Relaxed structures from a DFT study of an O vacancy in amorphous In-Ga oxide (In:Ga = 2:1)

They can include metastable forms and reference structures, such as a clean host or a free molecule. Learned potentials proposed many of the starting structures, and made any amorphous part.

A periodic cell (Ga24In48O107, charge +2), relaxed in r2SCAN:
179
Lattice="13.1454 0 0 0 13.1454 0 0 0 13.1454" pbc="T T T"
Ga 3.765 8.148 0.008
In 7.474 0.795 0.149
Ga 10.692 2.619 0.163
Ga 4.789 2.841 0.318
O 11.862 6.066 0.278
O 3.232 11.863 0.441
O 4.632 6.607 0.473
O 9.668 8.173 0.496
In 11.915 12.708 0.533
O 11.283 10.679 0.722
O 8.981 12.624 0.711
O 2.247 8.738 0.83
O 5.719 12.839 0.796
O 6.926 5.15 0.856
O 7.204 9.959 0.897
O 0.508 0.88 0.993
O 8.997 2.137 0.997
O 1.422 5.798 1.001
In 7.984 6.995 1.098
In 9.184 10.554 1.058
O 6.292 2.296 1.231
O 3.493 1.558 1.385
In 13.011 4.501 1.421
O 3.849 4.165 1.52
In 5.405 10.917 1.492
O 0.958 10.948 1.785
O 11.409 3.076 1.927
In 10.904 6.976 1.877
Ga 12.51 9.915 1.939
In 2.156 12.943 1.897
In 7.802 3.668 2.076
O 12.789 8.068 2.053
O 4.393 9.327 2.3
O 9.232 5.569 2.421
In 5.261 5.785 2.351
Ga 2.878 2.956 2.512
O 11.392 0.011 2.57
In 9.229 0.57 2.571
In 5.304 0.884 2.611
O 1.117 3.267 2.805
O 6.82 7.274 2.757
In 2.397 9.612 2.796
In 12.802 1.641 2.859
O 9.266 11.351 3.048
O 12.157 5.582 3.14
O 3.929 12.441 3.168
O 6.126 4.171 3.312
O 9.948 8.136 3.326
O 7.166 0.619 3.487
O 8.939 2.767 3.638
O 11.897 10.262 3.643
O 6.139 10.957 3.64
O 1.301 0.494 3.733
In 10.552 4.102 3.71
Ga 0.262 6.918 3.654
O 3.991 2.328 3.914
O 1.765 8.014 3.926
In 5.634 8.644 3.947
O 4.426 6.822 4.047
Ga 10.879 11.823 4.071
In 8.515 6.88 4.314
O 1.619 10.726 4.535
O 12.038 2.665 4.586
O 1.402 5.611 4.597
In 8.001 10.786 4.591
Ga 4.597 11.458 4.619
O 9.765 0.255 4.697
Ga 10.881 8.973 4.703
O 7.53 8.705 4.948
Ga 2.874 6.679 5.037
Ga 0.822 12.303 4.96
In 5.276 3.715 5.078
O 12.434 7.795 5.089
In 8.066 1.524 5.161
O 4.24 9.744 5.176
In 0.442 3.915 5.337
O 9.837 5.3 5.309
O 7.135 5.775 5.447
O 12.185 12.477 5.383
In 3.115 1.254 5.484
O 10.088 10.585 5.46
In 0.99 9.112 5.73
In 11.222 1.157 5.994
O 4.31 12.633 6.032
O 6.922 3.002 6.116
O 9.882 7.961 6.05
O 4.157 5.255 6.194
O 1.915 2.857 6.329
O 1.696 13.109 6.409
In 11.31 6.496 6.462
O 2.467 7.754 6.502
Ga 5.776 6.23 6.562
O 7.319 10.741 6.558
O 4.51 2.391 6.678
O 9.642 2.485 6.681
In 8.33 4.446 6.728
O 12.382 4.791 6.778
O 7.513 0.563 6.975
O 12.618 9.907 7.022
In 8.336 8.973 7.092
O 5.698 7.938 7.168
In 3.935 9.146 7.19
In 10.967 11.175 7.315
O 12.448 2.012 7.404
O 2.121 10.414 7.428
Ga 3.101 12.059 7.48
In 3.233 3.962 7.697
Ga 6.054 2.038 7.779
In 6.416 12.056 7.784
O 6.575 5.229 7.905
O 10.447 13.131 7.863
Ga 8.952 1.303 8.046
In 1.079 1.374 8.083
In 11.298 3.578 8.189
O 4.578 11.036 8.196
O 9.575 4.833 8.373
O 9.557 10.147 8.45
O 11.252 6.998 8.517
Ga 0.63 10.063 8.483
O 7.608 2.536 8.729
O 8.145 7.574 8.666
O 2.513 0.015 8.831
O 5.524 0.586 8.849
O 2.185 5.439 8.97
O 2.047 2.88 9.14
O 4.772 3.318 9.131
Ga 9.553 6.511 9.155
In 6.089 7.744 9.256
O 0.735 8.403 9.255
O 3.93 8.54 9.252
O 10.089 2.068 9.459
Ga 5.986 4.631 9.505
O 12.941 11.313 9.49
O 7.676 12.142 9.553
In 2.438 7.281 9.83
O 12.413 4.033 9.888
Ga 12.345 7.574 9.873
Ga 1.062 4.364 9.995
Ga 8.996 10.931 10.02
O 6.364 9.613 10.068
In 11.219 0.49 10.173
O 0.074 1.042 10.162
O 5.202 6.185 10.256
In 4.393 10.412 10.314
Ga 6.436 0.157 10.4
In 1.393 12.493 10.473
In 8.559 2.99 10.63
In 3.532 2.492 10.691
O 7.205 4.482 10.837
O 11.173 8.703 10.765
O 10.455 11.838 10.78
O 2.425 10.723 10.87
O 0.049 6.351 10.995
O 9.873 6.416 10.971
O 7.635 1.199 11.32
In 12.004 10.502 11.335
O 5.214 12.168 11.25
O 8.826 9.802 11.536
O 1.877 3.725 11.609
In 11.501 5.035 11.578
O 2.451 0.815 11.684
Ga 9.674 8.104 11.744
O 2.636 7.128 11.897
O 4.913 1.578 12.039
O 9.917 3.718 12.039
O 4.553 4.12 12.101
In 6.81 9.382 12.078
In 0.562 1.871 12.153
In 6.099 5.69 12.152
O 7.403 7.385 12.239
O 0.154 11.977 12.216
O 11.357 1.091 12.389
O 0.104 9.237 12.445
O 4.728 9.532 12.454
Ga 4.156 13.083 12.507
O 12.532 3.467 12.778
In 1.716 10.503 12.85
In 2.929 5.204 12.881
In 0.535 7.345 13.036

A periodic cell (Ga24In48O107, charge +2), relaxed in HSE06:
179
Lattice="13.1454 0 0 0 13.1454 0 0 0 13.1454" pbc="T T T"
In 7.421 0.872 0.154
Ga 10.675 2.634 0.175
O 11.839 6.024 0.284
Ga 4.759 2.856 0.352
O 3.228 11.894 0.449
O 4.602 6.599 0.458
O 9.667 8.127 0.49
In 11.987 12.73 0.578
O 11.199 10.767 0.662
O 2.283 8.746 0.809
O 8.87 12.696 0.757
O 5.702 12.855 0.814
O 6.909 5.163 0.87
O 7.207 10.002 0.861
O 0.539 0.906 0.994
O 8.969 2.201 0.993
O 1.396 5.784 0.953
In 7.974 6.997 1.108
In 9.145 10.657 1.062
O 6.267 2.328 1.258
O 3.491 1.582 1.418
In 13 4.496 1.42
O 3.827 4.183 1.539
In 5.455 10.949 1.552
Ga 12.515 9.847 1.727
O 0.966 10.957 1.787
O 11.411 3.076 1.927
In 10.882 6.934 1.874
In 2.181 12.959 1.907
In 7.786 3.699 2.104
O 12.767 8.001 2.071
In 5.245 5.803 2.342
O 9.204 5.56 2.425
O 4.383 9.423 2.373
O 11.386 0.052 2.549
Ga 2.875 2.972 2.542
In 9.219 0.627 2.564
In 5.299 0.904 2.627
O 6.794 7.295 2.748
O 1.113 3.279 2.791
In 2.369 9.616 2.782
In 12.813 1.66 2.865
O 9.243 11.364 3.046
O 12.139 5.562 3.145
O 3.942 12.479 3.202
O 6.112 4.213 3.327
O 9.923 8.089 3.311
O 7.16 0.683 3.476
O 11.855 10.235 3.466
O 8.946 2.791 3.636
Ga 0.233 6.928 3.648
O 1.298 0.498 3.705
In 10.56 4.101 3.721
O 6.165 10.995 3.671
O 3.986 2.343 3.943
O 1.745 8.027 3.915
O 4.399 6.832 4.031
In 5.616 8.64 3.967
Ga 10.906 11.811 3.985
In 8.503 6.882 4.321
O 1.625 10.726 4.54
O 12.061 2.677 4.592
O 1.377 5.626 4.598
Ga 10.895 8.975 4.612
In 8.023 10.759 4.595
Ga 4.6 11.46 4.626
O 9.773 0.279 4.65
O 7.511 8.704 4.949
Ga 0.841 12.316 4.937
Ga 2.841 6.714 5.002
In 8.09 1.523 5.147
In 5.291 3.713 5.086
O 12.428 7.819 5.086
O 4.29 9.757 5.227
O 9.84 5.301 5.309
O 12.196 12.477 5.3
In 0.448 3.928 5.368
O 10.133 10.574 5.39
In 3.145 1.263 5.518
O 7.155 5.789 5.474
In 0.983 9.131 5.729
In 11.232 1.136 5.967
O 9.884 7.972 6.013
O 4.302 12.623 6.049
O 6.953 2.999 6.088
O 4.191 5.223 6.208
O 1.941 2.877 6.327
In 11.297 6.511 6.444
O 1.705 13.127 6.39
O 2.454 7.77 6.479
Ga 5.789 6.199 6.593
O 7.404 10.74 6.58
O 4.555 2.375 6.692
O 9.663 2.484 6.674
In 8.349 4.436 6.719
O 12.362 4.805 6.773
O 7.488 0.559 6.95
O 12.636 9.957 7.028
In 8.369 8.951 7.091
O 5.662 7.9 7.195
In 3.925 9.13 7.206
In 10.938 11.161 7.251
O 12.457 2 7.392
O 2.124 10.404 7.442
Ga 3.102 12.04 7.481
Ga 6.128 1.96 7.717
In 3.265 3.935 7.701
O 10.41 13.108 7.704
In 6.426 12.016 7.783
O 6.599 5.181 7.911
Ga 8.988 1.268 8.01
In 1.064 1.345 8.089
In 11.306 3.562 8.172
O 4.581 11.021 8.21
O 9.589 4.818 8.37
O 9.597 10.123 8.438
O 11.226 7.03 8.496
Ga 0.63 10.065 8.498
O 8.135 7.555 8.643
O 7.639 2.488 8.711
O 5.556 0.559 8.835
O 2.46 13.114 8.824
O 2.185 5.412 8.969
O 2.057 2.837 9.126
Ga 9.544 6.497 9.143
O 4.739 3.337 9.17
In 6.085 7.745 9.259
O 0.726 8.391 9.252
O 3.904 8.527 9.261
O 10.105 2.008 9.45
Ga 5.994 4.61 9.51
O 7.691 12.105 9.538
O 12.993 11.263 9.585
In 2.418 7.259 9.802
O 12.426 4.072 9.857
Ga 12.32 7.579 9.852
Ga 1.086 4.292 9.955
Ga 9.027 10.913 9.999
O 6.346 9.597 10.072
O 0.067 1.039 10.228
O 5.248 6.179 10.259
In 4.386 10.395 10.331
Ga 6.459 0.119 10.384
In 11.212 0.541 10.352
In 1.4 12.484 10.505
In 8.559 2.954 10.602
In 3.554 2.496 10.709
O 11.246 8.72 10.834
O 10.472 11.837 10.756
O 7.192 4.422 10.853
O 9.897 6.44 10.948
O 2.427 10.709 10.928
O 13.14 6.409 11.034
O 5.211 12.171 11.241
O 7.628 1.179 11.317
In 12.002 10.524 11.412
O 8.826 9.764 11.49
O 1.89 3.717 11.59
In 11.513 5.026 11.571
O 2.471 0.821 11.673
Ga 9.717 8.108 11.757
O 2.597 7.122 11.868
O 9.954 3.678 11.972
O 4.907 1.592 12.081
O 4.539 4.127 12.128
In 6.818 9.359 12.07
In 0.628 1.895 12.177
In 6.107 5.666 12.157
O 0.174 11.972 12.249
O 7.367 7.371 12.271
O 4.737 9.496 12.414
O 11.305 1.07 12.46
Ga 4.184 13.08 12.519
O 12.542 3.447 12.774
O 13.11 9.305 12.82
In 2.923 5.212 12.878
In 1.736 10.516 12.891
In 0.494 7.33 13.026
Ga 3.753 8.127 13.081

A periodic cell (Ga24In48O107, charge +2), relaxed in r2SCAN:
179
Lattice="13.1454 0 0 0 13.1454 0 0 0 13.1454" pbc="T T T"
In 7.465 0.804 0.123
Ga 10.7 2.599 0.137
Ga 4.79 2.82 0.31
O 11.864 6.017 0.267
O 3.258 11.837 0.433
O 4.631 6.576 0.45
O 9.686 8.132 0.476
In 11.929 12.713 0.527
O 11.226 10.72 0.653
O 8.952 12.633 0.7
O 6.929 5.132 0.839
O 2.262 8.707 0.809
O 5.725 12.82 0.781
O 7.203 9.934 0.866
O 0.525 0.866 0.981
O 9 2.139 0.965
O 1.429 5.757 0.978
In 9.162 10.569 1.034
In 7.993 6.976 1.08
O 6.294 2.282 1.224
O 3.498 1.536 1.371
In 13.017 4.466 1.409
O 3.853 4.143 1.507
In 5.405 10.893 1.468
Ga 12.532 9.832 1.741
O 0.981 10.937 1.776
O 11.419 3.041 1.906
In 10.907 6.918 1.865
In 2.168 12.916 1.886
In 7.816 3.656 2.059
O 12.8 7.984 2.061
In 5.268 5.761 2.331
O 4.391 9.311 2.289
O 9.231 5.518 2.405
O 11.392 0.004 2.549
Ga 2.885 2.932 2.501
In 9.227 0.565 2.556
In 5.312 0.861 2.598
O 6.826 7.251 2.737
In 12.814 1.617 2.849
O 1.127 3.244 2.803
In 2.39 9.587 2.788
O 9.256 11.34 3.018
O 12.162 5.53 3.143
O 3.933 12.428 3.167
O 6.138 4.152 3.296
O 9.934 8.08 3.29
O 7.166 0.593 3.478
O 11.879 10.207 3.483
O 8.95 2.724 3.614
Ga 0.269 6.892 3.633
O 6.147 10.929 3.619
O 1.315 0.472 3.722
In 10.56 4.063 3.699
O 4.002 2.304 3.899
O 1.779 7.987 3.92
In 5.639 8.621 3.927
O 4.437 6.795 4.032
Ga 10.909 11.773 3.994
In 8.517 6.848 4.303
O 1.63 10.693 4.532
O 12.046 2.629 4.575
O 1.412 5.587 4.578
Ga 10.903 8.942 4.62
In 8.016 10.763 4.567
Ga 4.608 11.43 4.603
O 9.77 0.214 4.678
O 7.533 8.682 4.928
Ga 0.836 12.272 4.938
Ga 2.882 6.657 5.017
In 8.08 1.49 5.147
In 5.289 3.686 5.059
O 12.442 7.777 5.066
O 4.255 9.719 5.169
In 0.453 3.889 5.309
O 9.838 5.261 5.296
O 12.194 12.427 5.334
O 7.141 5.745 5.435
O 10.127 10.542 5.394
In 3.125 1.221 5.463
In 1 9.08 5.726
In 11.23 1.107 5.967
O 9.889 7.932 6.005
O 4.322 12.6 6.023
O 6.934 2.972 6.094
O 4.168 5.221 6.177
O 1.923 2.825 6.305
In 11.312 6.472 6.43
O 1.706 13.075 6.394
Ga 5.781 6.2 6.546
O 2.478 7.719 6.494
O 7.361 10.724 6.541
O 4.524 2.354 6.659
O 9.658 2.451 6.66
In 8.338 4.413 6.718
O 12.387 4.766 6.751
O 7.516 0.536 6.962
O 12.633 9.882 7.023
In 8.344 8.931 7.059
O 5.708 7.909 7.152
In 3.943 9.114 7.177
In 10.963 11.131 7.261
O 12.454 1.965 7.386
O 2.128 10.378 7.427
Ga 3.11 12.021 7.463
In 3.25 3.919 7.67
Ga 6.074 1.998 7.753
In 6.42 12.02 7.762
O 10.455 13.087 7.831
O 6.582 5.201 7.891
Ga 8.968 1.269 8.023
In 1.086 1.327 8.063
In 11.311 3.542 8.157
O 4.587 11.001 8.187
O 9.589 4.8 8.362
O 9.576 10.1 8.42
O 11.256 6.988 8.489
Ga 0.636 10.037 8.487
O 8.153 7.539 8.64
O 7.625 2.514 8.701
O 5.535 0.555 8.831
O 2.516 13.11 8.82
O 2.195 5.396 8.948
O 2.067 2.829 9.113
O 4.781 3.286 9.114
Ga 9.562 6.482 9.131
In 6.1 7.71 9.239
O 3.939 8.507 9.238
O 0.754 8.377 9.263
O 10.106 2.031 9.434
Ga 5.992 4.599 9.489
O 12.957 11.263 9.528
O 7.686 12.102 9.527
In 2.458 7.235 9.805
Ga 12.354 7.544 9.843
O 12.431 4.027 9.853
Ga 1.087 4.297 9.959
O 6.369 9.583 10.044
Ga 9.014 10.896 9.985
O 0.089 1.008 10.148
In 11.235 0.455 10.15
O 5.203 6.154 10.237
In 4.394 10.374 10.306
Ga 6.451 0.115 10.377
In 1.407 12.452 10.47
In 8.573 2.963 10.599
In 3.553 2.453 10.673
O 7.212 4.45 10.818
O 11.245 8.679 10.8
O 10.457 11.811 10.76
O 9.898 6.403 10.942
O 2.415 10.656 10.88
O 0.046 6.355 11.005
O 5.217 12.138 11.229
O 7.646 1.17 11.288
In 11.993 10.492 11.396
O 8.844 9.757 11.495
O 1.893 3.686 11.581
In 11.521 5.009 11.556
O 2.47 0.779 11.669
Ga 9.711 8.079 11.732
O 2.625 7.109 11.879
O 4.932 1.554 12.032
O 9.937 3.693 11.999
In 6.826 9.348 12.049
In 0.58 1.844 12.136
O 4.558 4.093 12.085
In 6.106 5.659 12.134
O 7.402 7.353 12.222
O 0.18 11.953 12.221
O 11.367 1.071 12.363
O 4.74 9.501 12.431
Ga 4.178 13.058 12.499
O 12.549 3.439 12.756
O 13.12 9.272 12.772
In 2.935 5.176 12.859
In 1.735 10.484 12.863
In 0.534 7.308 13.026
Ga 3.775 8.119 13.13

A periodic cell (Ga24In48O107, charge +2), relaxed in HSE06:
179
Lattice="13.1454 0 0 0 13.1454 0 0 0 13.1454" pbc="T T T"
In 7.429 0.844 0.135
Ga 10.683 2.605 0.157
Ga 4.768 2.828 0.335
O 11.848 5.994 0.266
O 4.611 6.57 0.439
O 3.238 11.864 0.432
O 9.676 8.096 0.472
O 11.207 10.737 0.644
In 11.997 12.7 0.56
O 8.877 12.668 0.739
O 2.291 8.716 0.79
O 7.217 9.971 0.844
O 5.711 12.825 0.797
O 6.918 5.134 0.852
O 1.404 5.754 0.934
O 0.548 0.876 0.976
O 8.976 2.173 0.976
In 9.154 10.629 1.043
In 7.983 6.968 1.09
O 6.275 2.298 1.242
O 3.499 1.552 1.4
In 13.008 4.467 1.402
O 3.836 4.154 1.521
In 5.463 10.918 1.532
Ga 12.523 9.818 1.71
O 0.974 10.927 1.769
O 11.419 3.047 1.909
In 10.891 6.904 1.857
In 2.189 12.929 1.89
In 7.794 3.67 2.087
O 12.776 7.972 2.053
In 5.253 5.775 2.324
O 9.213 5.53 2.408
O 4.391 9.393 2.354
O 11.394 0.022 2.531
In 9.227 0.597 2.545
Ga 2.883 2.943 2.524
In 5.308 0.874 2.609
O 6.803 7.266 2.73
In 12.821 1.631 2.847
O 1.121 3.249 2.773
In 2.377 9.584 2.764
O 9.251 11.336 3.028
O 12.149 5.532 3.128
O 3.949 12.452 3.187
O 6.12 4.185 3.309
O 9.932 8.059 3.293
O 11.864 10.205 3.449
O 7.168 0.653 3.459
O 8.954 2.762 3.618
Ga 0.243 6.898 3.631
O 1.305 0.469 3.687
In 10.569 4.072 3.703
O 6.172 10.965 3.652
O 3.994 2.315 3.925
O 1.754 7.997 3.898
In 5.624 8.611 3.949
O 4.408 6.804 4.014
Ga 10.914 11.782 3.967
In 8.512 6.852 4.303
O 1.633 10.697 4.521
O 9.781 0.25 4.631
O 12.069 2.647 4.574
O 1.387 5.596 4.582
Ga 10.903 8.945 4.595
In 8.03 10.73 4.577
Ga 4.608 11.431 4.609
O 7.52 8.675 4.931
Ga 0.849 12.286 4.919
Ga 2.853 6.68 4.988
In 8.099 1.494 5.129
In 5.3 3.683 5.067
O 12.437 7.789 5.069
O 4.299 9.728 5.21
In 0.456 3.898 5.349
O 9.849 5.271 5.292
O 12.204 12.448 5.281
O 10.14 10.544 5.371
In 3.154 1.233 5.5
O 7.164 5.76 5.457
In 0.993 9.101 5.71
In 11.24 1.106 5.949
O 9.893 7.942 5.995
O 4.312 12.594 6.032
O 6.961 2.97 6.069
O 4.197 5.195 6.187
O 1.949 2.847 6.309
In 11.307 6.481 6.426
O 1.714 13.097 6.372
O 2.462 7.74 6.463
Ga 5.798 6.171 6.575
O 7.412 10.711 6.561
O 4.563 2.347 6.673
O 9.67 2.454 6.656
In 8.358 4.406 6.701
O 12.37 4.774 6.755
O 7.494 0.53 6.93
O 12.644 9.928 7.009
In 8.377 8.921 7.072
O 5.67 7.87 7.178
In 3.933 9.101 7.189
In 10.945 11.131 7.233
O 12.465 1.969 7.375
O 2.132 10.374 7.424
Ga 3.11 12.01 7.463
Ga 6.136 1.931 7.698
In 3.273 3.905 7.683
O 10.415 13.078 7.683
In 6.433 11.987 7.764
O 6.605 5.148 7.891
Ga 8.997 1.235 7.992
In 1.073 1.315 8.071
In 11.315 3.531 8.154
O 4.589 10.992 8.193
O 9.597 4.786 8.353
O 9.604 10.092 8.42
O 11.234 6.999 8.478
Ga 0.637 10.035 8.479
O 8.143 7.523 8.623
O 7.648 2.456 8.693
O 5.564 0.53 8.817
O 2.468 13.085 8.806
O 2.194 5.382 8.951
O 2.066 2.807 9.108
Ga 9.552 6.467 9.125
O 4.747 3.308 9.152
In 6.094 7.717 9.242
O 0.734 8.361 9.232
O 3.913 8.498 9.244
O 10.114 1.977 9.431
Ga 6.002 4.581 9.492
O 7.7 12.077 9.519
O 13.002 11.235 9.566
O 12.435 4.043 9.839
In 2.425 7.229 9.783
Ga 12.329 7.549 9.833
Ga 1.095 4.262 9.938
Ga 9.035 10.884 9.98
O 6.356 9.568 10.055
O 0.075 1.011 10.213
O 5.257 6.149 10.241
In 11.221 0.512 10.339
In 4.395 10.366 10.314
Ga 6.468 0.089 10.366
In 1.409 12.455 10.487
In 8.568 2.925 10.582
In 3.565 2.466 10.691
O 10.481 11.807 10.736
O 7.201 4.393 10.834
O 11.255 8.691 10.815
O 9.905 6.411 10.93
O 2.437 10.68 10.911
O 0.003 6.38 11.015
O 5.22 12.142 11.224
O 7.637 1.15 11.299
In 12.011 10.495 11.393
O 8.835 9.735 11.473
O 1.899 3.687 11.573
In 11.522 4.996 11.552
O 2.482 0.791 11.655
Ga 9.726 8.079 11.739
O 2.606 7.092 11.849
O 9.962 3.649 11.953
O 4.917 1.563 12.064
O 4.548 4.097 12.11
In 6.116 5.636 12.139
In 6.827 9.33 12.052
In 0.639 1.867 12.16
O 0.183 11.943 12.231
O 7.374 7.341 12.253
O 11.311 1.039 12.445
O 4.747 9.469 12.399
Ga 4.192 13.051 12.501
O 12.55 3.417 12.756
O 13.118 9.275 12.801
In 2.932 5.183 12.86
In 1.745 10.486 12.873
In 0.503 7.301 13.009
Ga 3.762 8.098 13.062

A periodic cell (Ga24In48O107, charge +2), relaxed in r2SCAN:
179
Lattice="13.1454 0 0 0 13.1454 0 0 0 13.1454" pbc="T T T"
In 7.489 0.923 0.135
Ga 4.792 2.838 0.138
Ga 10.727 2.626 0.183
O 11.833 5.97 0.316
O 4.712 6.675 0.451
O 9.662 8.198 0.502
O 3.293 11.818 0.463
O 11.224 10.764 0.638
In 12.039 12.722 0.599
O 2.292 8.732 0.803
O 8.853 12.675 0.779
O 5.752 12.858 0.788
O 7.076 5.393 0.892
O 7.189 9.838 0.898
O 0.607 0.886 1.005
O 9.005 2.228 0.996
O 1.448 5.751 0.952
In 9.159 10.626 1.015
O 6.285 2.392 1.144
In 7.768 7.471 1.083
O 3.517 1.575 1.309
In 13.029 4.472 1.434
O 3.869 4.193 1.464
In 5.455 10.975 1.612
Ga 12.517 9.809 1.71
O 0.969 10.958 1.778
In 10.806 6.852 1.871
In 2.225 12.925 1.915
O 11.44 3.036 1.955
O 12.746 7.957 2.049
In 7.86 3.788 2.06
In 5.269 5.8 2.315
Ga 2.908 2.99 2.443
O 4.411 9.387 2.367
O 11.415 0.025 2.578
In 9.222 0.642 2.581
In 5.318 0.995 2.566
O 9.283 5.438 2.608
O 1.15 3.253 2.813
O 6.801 7.302 2.84
In 2.392 9.61 2.777
In 12.842 1.638 2.883
O 9.263 11.296 3.016
O 4.005 12.461 3.142
O 12.17 5.515 3.185
O 6.136 4.183 3.272
O 9.896 8.066 3.299
O 7.124 0.646 3.472
O 11.882 10.196 3.462
O 8.928 2.718 3.639
Ga 0.241 6.908 3.62
O 6.182 10.96 3.699
O 1.374 0.492 3.775
In 10.546 4.057 3.776
O 3.985 2.35 3.87
O 1.751 8.019 3.905
O 4.411 6.819 4.029
In 5.622 8.639 4.03
Ga 10.905 11.768 3.969
In 8.517 6.816 4.349
O 1.644 10.727 4.55
O 12.05 2.625 4.613
O 1.409 5.616 4.576
Ga 10.894 8.935 4.602
In 8.056 10.755 4.611
Ga 4.612 11.478 4.624
O 9.709 0.195 4.657
In 5.281 3.72 5.041
Ga 2.863 6.689 5.009
O 7.54 8.678 4.999
Ga 0.818 12.286 4.97
O 12.433 7.785 5.07
In 8.025 1.501 5.165
O 4.261 9.775 5.228
In 0.435 3.937 5.3
O 12.176 12.449 5.311
In 3.058 1.258 5.422
O 9.839 5.244 5.427
O 10.145 10.537 5.383
O 7.128 5.727 5.479
In 0.972 9.103 5.705
In 11.161 1.105 5.963
O 9.905 7.946 6.021
O 4.241 12.646 6.014
O 6.888 3.003 6.123
O 4.166 5.233 6.182
O 1.868 2.839 6.321
In 11.322 6.492 6.468
O 2.447 7.751 6.486
O 1.649 13.093 6.462
O 4.476 2.339 6.634
O 9.562 2.422 6.645
Ga 5.783 6.188 6.605
O 7.412 10.744 6.594
In 8.329 4.394 6.793
O 12.398 4.777 6.788
O 7.327 0.562 6.981
O 12.629 9.911 7.012
In 8.364 8.926 7.098
O 5.672 7.909 7.171
In 3.912 9.124 7.2
In 10.946 11.14 7.253
O 12.373 1.933 7.425
O 2.119 10.418 7.474
Ga 3.075 12.062 7.458
Ga 6.059 2.032 7.736
In 3.25 3.935 7.654
O 10.307 13.066 7.654
In 6.405 11.999 7.806
Ga 8.939 1.218 8.031
In 1.029 1.362 8.049
O 6.572 5.212 7.968
In 11.345 3.563 8.216
O 4.561 11.066 8.192
O 9.558 4.716 8.501
O 11.216 6.956 8.534
Ga 0.608 10.034 8.494
O 9.595 10.107 8.452
O 7.63 2.451 8.72
O 8.155 7.531 8.669
O 2.584 0.061 8.868
O 5.436 0.659 9.002
O 4.824 3.268 9.035
O 2.216 5.366 8.969
O 2.141 2.757 9.111
Ga 9.53 6.439 9.193
O 3.891 8.514 9.241
In 6.101 7.728 9.255
O 0.687 8.371 9.261
O 10.134 2.005 9.414
O 12.939 11.263 9.537
O 7.724 12.198 9.494
Ga 5.92 4.618 9.574
In 2.392 7.235 9.799
O 12.527 4.032 9.874
Ga 12.268 7.588 9.898
O 6.359 9.659 9.932
Ga 1.206 4.195 10.003
Ga 9.049 10.972 9.977
In 3.76 1.691 10.108
O 0.118 1.059 10.238
O 5.218 6.209 10.296
In 4.349 10.383 10.281
Ga 6.525 0.151 10.448
In 11.237 0.599 10.415
In 8.619 3.033 10.538
In 1.342 12.439 10.469
O 10.484 11.879 10.739
O 7.253 4.504 10.806
O 11.14 8.733 10.826
O 2.386 10.668 10.871
O 9.9 6.414 10.993
O 13.129 6.446 11.072
O 7.749 1.207 11.298
O 5.317 12.087 11.263
In 11.944 10.508 11.449
O 8.818 9.903 11.537
O 2.552 0.66 11.635
In 11.571 5.003 11.573
O 1.901 3.71 11.655
Ga 9.573 8.1 11.744
O 4.972 1.513 11.916
O 2.615 7.112 11.865
O 10.005 3.663 11.962
In 6.779 9.548 11.961
O 4.697 4.218 12.088
O 7.455 7.54 12.113
In 0.807 1.926 12.19
In 6.223 5.728 12.17
O 0.177 11.95 12.233
O 4.713 9.495 12.323
O 11.266 1.026 12.504
Ga 4.262 13.02 12.547
O 12.568 3.385 12.793
In 2.981 5.18 12.808
O 13.111 9.283 12.811
In 1.743 10.499 12.87
In 0.508 7.303 13.065
Ga 3.765 8.127 13.059
